Relaxed surfaces of ZnBe4Te5 (I-4)

Miller indices refer to the conventional cell with roughly a = 9.1 Å, c = 5.7 Å. A slab's termination, or an adsorbate's site, needn't be the most stable one. Unless it was free, the lattice is the bulk crystal's, which may come from another functional.

A (120) slab (24 Be, 30 Te and 6 Zn atoms), relaxed in r2SCAN+rVV10:
60
Lattice="5.7294 0 0 0 20.2258 0 0 0 24.568" pbc="T T F"
Te 4.157 0.053 6.928
Te 4.406 11.976 7.03
Te 4.439 16.328 7.048
Te 4.313 4.052 7.145
Te 4.279 8.055 7.144
Be 3.165 2.059 7.717
Be 3.183 10.068 7.738
Zn 3.212 14.159 7.652
Be 3.192 18.245 7.682
Be 3.169 6.047 7.761
Zn 5.589 0.006 9.133
Be 5.649 4.049 9.201
Te 1.273 6.08 9.183
Be 5.654 8.115 9.173
Be 5.622 12.091 9.157
Be 5.636 16.193 9.182
Te 1.409 2.115 9.303
Te 1.358 10.104 9.271
Te 1.241 14.145 9.31
Te 1.421 18.124 9.264
Te 4.137 12.148 11.135
Be 2.77 14.188 11.246
Te 4.217 16.185 11.223
Be 2.779 2.029 11.35
Te 4.315 3.944 11.278
Zn 2.797 6.069 11.325
Te 4.33 8.187 11.254
Be 2.803 10.103 11.275
Be 2.771 18.182 11.314
Te 4.128 20.218 11.337
Zn 5.662 12.134 13.243
Be 5.644 16.175 13.218
Te 1.263 18.211 13.231
Be 5.635 0.022 13.254
Te 1.352 2.018 13.345
Be 5.634 4.015 13.322
Be 5.668 8.101 13.293
Te 1.465 10.016 13.314
Te 1.45 14.259 13.29
Te 1.272 6.055 13.433
Te 4.286 0.08 15.304
Te 4.106 4.059 15.258
Te 4.222 8.099 15.297
Te 4.274 16.088 15.265
Be 2.771 2.01 15.386
Be 2.757 6.112 15.411
Be 2.789 10.088 15.395
Te 4.138 12.123 15.385
Be 2.784 14.154 15.367
Zn 2.724 18.197 15.435
Be 0.318 8.135 16.83
Be 0.304 12.156 16.807
Zn 0.347 4.044 16.916
Be 0.301 16.144 16.851
Be 0.328 20.184 16.886
Te 1.414 10.148 17.424
Te 1.448 14.151 17.423
Te 1.575 1.875 17.52
Te 1.542 6.227 17.538
Te 1.292 18.15 17.64

A (312) slab (24 Be, 30 Te and 6 Zn atoms), relaxed in r2SCAN+rVV10 with the first 20 atoms held:
60
Lattice="7.0082 0 0 2.3242 16.5227 0 0 0 24.6074" pbc="T T F"
Te 5.892 4.16 11.178
Be 1.178 3.334 11.291
Be 5.859 6.601 11.312
Te 3.515 7.305 11.286
Zn 3.495 9.916 11.297
Te 8.042 10.786 11.318
Be 8.145 13.225 11.273
Te 5.828 14.047 11.297
Be 5.808 16.505 11.311
Te 1.216 0.89 11.405
Te 2.379 14.076 13.202
Te 4.686 0.699 13.311
Zn 4.666 3.31 13.321
Te 2.205 4.18 13.342
Be 2.307 6.618 13.298
Te 6.999 7.44 13.321
Be 6.979 9.898 13.335
Be 4.673 13.25 13.315
Be 2.346 16.517 13.336
Te 4.711 10.806 13.429
Te 1.224 0.823 6.945
Te 5.783 3.892 7.072
Te 3.252 7.435 7.11
Te 8.079 10.701 7.146
Te 5.787 14.026 7.17
Be 0.902 3.043 7.717
Zn 5.501 6.36 7.695
Be 3.144 9.721 7.735
Be 5.535 16.324 7.731
Be 7.842 12.98 7.763
Zn 0.07 0.047 9.18
Be 4.674 3.32 9.186
Be 2.333 6.616 9.23
Be 7.022 9.946 9.228
Te 4.726 10.774 9.152
Be 4.711 13.219 9.227
Te 4.592 0.876 9.323
Te 2.349 4.144 9.269
Te 2.367 13.949 9.278
Te 7.065 7.504 9.386
Te 3.565 7.485 15.226
Te 1.181 0.843 15.319
Te 8.194 10.642 15.337
Te 5.736 14.107 15.338
Be 3.502 0.018 15.37
Be 1.172 3.303 15.422
Be 5.862 6.666 15.403
Be 3.532 9.929 15.408
Zn 8.221 13.265 15.433
Te 5.902 4.201 15.466
Be 4.388 3.043 16.871
Zn 1.989 6.38 16.931
Be 6.632 9.72 16.874
Be 4.316 13.037 16.906
Be 9.059 16.309 16.876
Te 4.631 0.75 17.423
Te 2.283 3.904 17.524
Te 6.754 7.457 17.549
Te 4.569 10.738 17.484
Te 2.335 14.09 17.668

A (130) slab (32 Be, 40 Te and 8 Zn atoms), relaxed in r2SCAN+rVV10 with the first 30 atoms held:
80
Lattice="11.4588 0 0 2.8647 14.3018 0 0 0 25.7014" pbc="T T F"
Te 4.206 11.752 10.753
Te 9.935 11.752 10.753
Be 2.859 13.76 11.129
Be 8.588 13.76 11.129
Te 1.432 1.43 11.421
Te 7.162 1.43 11.421
Be 5.724 3.402 11.712
Be 11.453 3.402 11.712
Te 1.341 5.41 12.088
Te 7.07 5.41 12.088
Be 5.735 7.442 12.309
Be 11.465 7.442 12.309
Te 7.253 9.344 12.54
Te 12.983 9.344 12.54
Zn 5.729 11.441 12.851
Zn 11.459 11.441 12.851
Te 7.253 13.539 13.161
Te 12.983 13.539 13.161
Be 2.871 1.139 13.392
Be 8.6 1.139 13.392
Te 4.206 3.171 13.614
Te 9.935 3.171 13.614
Be 2.859 5.179 13.99
Be 8.588 5.179 13.99
Te 4.297 7.151 14.281
Te 10.026 7.151 14.281
Be 2.859 9.123 14.572
Be 8.588 9.123 14.572
Te 4.206 11.131 14.948
Te 9.935 11.131 14.948
Te 1.812 2.234 7.245
Te 7.372 2.064 7.276
Te 1.422 6.09 7.711
Te 7.131 6.099 7.697
Zn 11.449 0.71 7.783
Be 6.265 3.907 8.105
Be 11.908 3.998 8.169
Te 13.015 9.964 8.415
Te 7.248 10.024 8.46
Be 11.834 7.928 8.744
Be 6.122 7.956 8.744
Te 7.235 13.974 9.088
Be 8.416 1.769 9.334
Be 11.756 11.725 9.266
Te 12.67 13.946 9.284
Be 2.966 1.613 9.445
Be 6.13 11.922 9.357
Te 4.416 3.606 9.669
Te 10.115 3.6 9.69
Zn 2.834 5.678 9.919
Zn 8.518 5.708 9.878
Te 4.352 7.794 10.315
Te 10.08 7.792 10.315
Be 2.872 9.721 10.505
Be 8.573 9.716 10.492
Be 2.868 13.161 15.2
Be 8.576 13.168 15.207
Te 1.482 0.792 15.383
Te 7.22 0.784 15.39
Zn 5.697 2.895 15.785
Zn 11.383 2.88 15.82
Te 1.523 4.982 16.014
Te 7.277 4.975 16.029
Be 5.827 6.964 16.257
Be 6.127 10.954 16.345
Be 11.283 6.82 16.367
Te 12.674 8.94 16.418
Be 11.759 11.163 16.436
Te 7.233 8.905 16.614
Be 3.251 0.601 16.94
Be 8.976 0.679 16.975
Te 7.25 12.85 17.241
Te 13.013 12.928 17.286
Be 3.317 4.555 17.529
Be 9.125 4.706 17.597
Zn 2.848 7.85 17.916
Te 4.282 2.456 17.981
Te 10 2.52 18.014
Te 10.235 6.545 18.426
Te 4.673 6.327 18.453
